Relaxed structures: AlAs0.625Sb0.375/AlAs0.375Sb0.625 on AlAs0.625Sb0.375(001)

Each layer is strained to the substrate's lattice, and an alloy is one quasirandom cell.

Bulk AlAs0.375Sb0.625, strained in its (001) plane (AlAs0.375Sb0.625), relaxed in r2SCAN+rVV10:
{"group": "Pm", "cell": {"a": 8.277, "b": 8.277, "c": 12.181, "beta": 90.0}, "sites": [["Al", "1a", 0.252, 0, 0.3118], ["Al", "1a", 0.2639, 0, 0.8185], ["Al", "1a", 0.7345, 0, 0.8216], ["Al", "1a", 0.75, 0, 0.3261], ["Al", "1b", 0.25, 0.5, 0.8081], ["Al", "1b", 0.2626, 0.5, 0.3038], ["Al", "1b", 0.735, 0.5, 0.3179], ["Al", "1b", 0.75, 0.5, 0.8118], ["Al", "2c", 0.0015, 0.2348, 0.5547], ["Al", "2c", 0.0142, 0.2494, 0.0747], ["Al", "2c", 0.4877, 0.2366, 0.0653], ["Al", "2c", 0.4975, 0.2495, 0.5458], ["As", "1a", 0.0055, 0, 0.4314], ["As", "1a", 0.4955, 0, 0.9432], ["As", "1a", 0.4958, 0, 0.4324], ["As", "1b", 0.4933, 0.5, 0.4328], ["As", "2c", 0.2558, 0.246, 0.1929], ["Sb", "1a", 0.0028, 0, 0.9419], ["Sb", "1b", 0.0038, 0.5, 0.9425], ["Sb", "1b", 0.0039, 0.5, 0.4332], ["Sb", "1b", 0.4964, 0.5, 0.9422], ["Sb", "2c", 0.2541, 0.2448, 0.6828], ["Sb", "2c", 0.7451, 0.2451, 0.6827], ["Sb", "2c", 0.7464, 0.2458, 0.1914]]}

A superlattice of the two layers (48 Al, 28 As and 20 Sb atoms), relaxed in r2SCAN:
96
Lattice="8.2774 0 0 0 8.2774 0 0 0 35.8078" pbc="T T T"
Al 4.111 0.008 0.718
Al 0.027 0.108 0.747
Al 0.028 4.029 0.785
Al 4.11 4.129 0.751
As 2.069 0.032 2.145
As 6.208 0.032 2.091
As 6.207 4.105 2.145
As 2.07 4.105 2.199
Al 1.983 6.233 3.508
Al 6.294 6.233 3.474
Al 2.081 2.041 3.604
Al 6.195 2.04 3.57
As 4.146 2.009 5
As 8.269 2.03 4.966
Sb 4.147 6.243 5.025
As 8.269 6.258 4.967
Al 8.274 4.141 6.282
Al 4.142 4.003 6.419
Al 8.274 0.015 6.463
Al 4.142 0.111 6.595
As 2.029 0.05 7.948
As 6.25 0.05 7.947
Sb 2.025 4.108 7.961
Sb 6.253 4.107 7.962
Al 2.066 6.328 9.406
Al 6.213 6.328 9.397
Al 1.951 1.967 9.528
Al 6.33 1.967 9.521
Sb 4.147 2.031 11.029
As 8.273 2.022 11.041
Sb 4.146 6.249 11.034
Sb 8.271 6.239 11.027
Al 8.27 4.025 12.506
Al 8.27 0.1 12.581
Al 4.153 4.132 12.623
Al 4.153 0.007 12.703
As 2.03 4.104 13.943
As 2.029 0.033 13.999
As 6.255 4.104 13.999
As 6.256 0.031 14.055
Al 1.957 6.196 15.305
Al 2.05 2.08 15.405
Al 6.34 6.196 15.386
Al 6.232 2.079 15.48
As 4.1 2.077 16.81
Sb 4.109 6.199 16.825
As 0.044 2.077 16.868
As 0.052 6.199 16.866
Al 0.111 0.004 18.269
Al 4.032 0.118 18.305
Al 4.032 4.018 18.322
Al 0.111 4.133 18.283
As 2.068 0.032 19.804
Sb 6.212 0.034 19.79
As 2.067 4.104 19.815
Sb 6.212 4.103 19.801
Al 2.144 6.209 21.181
Al 2.057 2.066 21.28
Al 6.102 6.21 21.352
Al 6.226 2.066 21.453
As 4.101 2.067 22.747
As 4.081 6.208 22.748
As 0.041 2.067 22.782
Sb 0.028 6.208 22.803
Al 4.117 0.003 24.158
Al 4.117 4.134 24.156
Al 0.012 0.124 24.296
Al 0.012 4.012 24.294
Sb 2.11 0.042 25.86
Sb 6.161 0.039 25.857
Sb 2.11 4.095 25.86
Sb 6.161 4.097 25.857
Al 2.071 6.207 27.407
Al 6.209 6.207 27.449
Al 2.184 2.067 27.534
Al 6.077 2.068 27.569
Sb 0.021 2.067 29.058
As 4.101 2.066 29.069
Sb 0.033 6.209 29.065
Sb 4.112 6.208 29.055
Al 4.043 0.109 30.578
Al 4.043 4.027 30.57
Al 0.116 0.004 30.701
Al 0.117 4.133 30.695
Sb 6.174 0.035 32.148
As 2.126 4.103 32.141
Sb 6.174 4.102 32.135
As 2.125 0.034 32.15
Al 2.191 6.202 33.516
Al 2.096 2.074 33.62
Al 6.064 6.201 33.699
Al 6.198 2.075 33.805
As 0.051 2.079 35.084
As 4.098 2.078 35.134
Sb 0.037 6.197 35.074
As 4.077 6.199 35.14
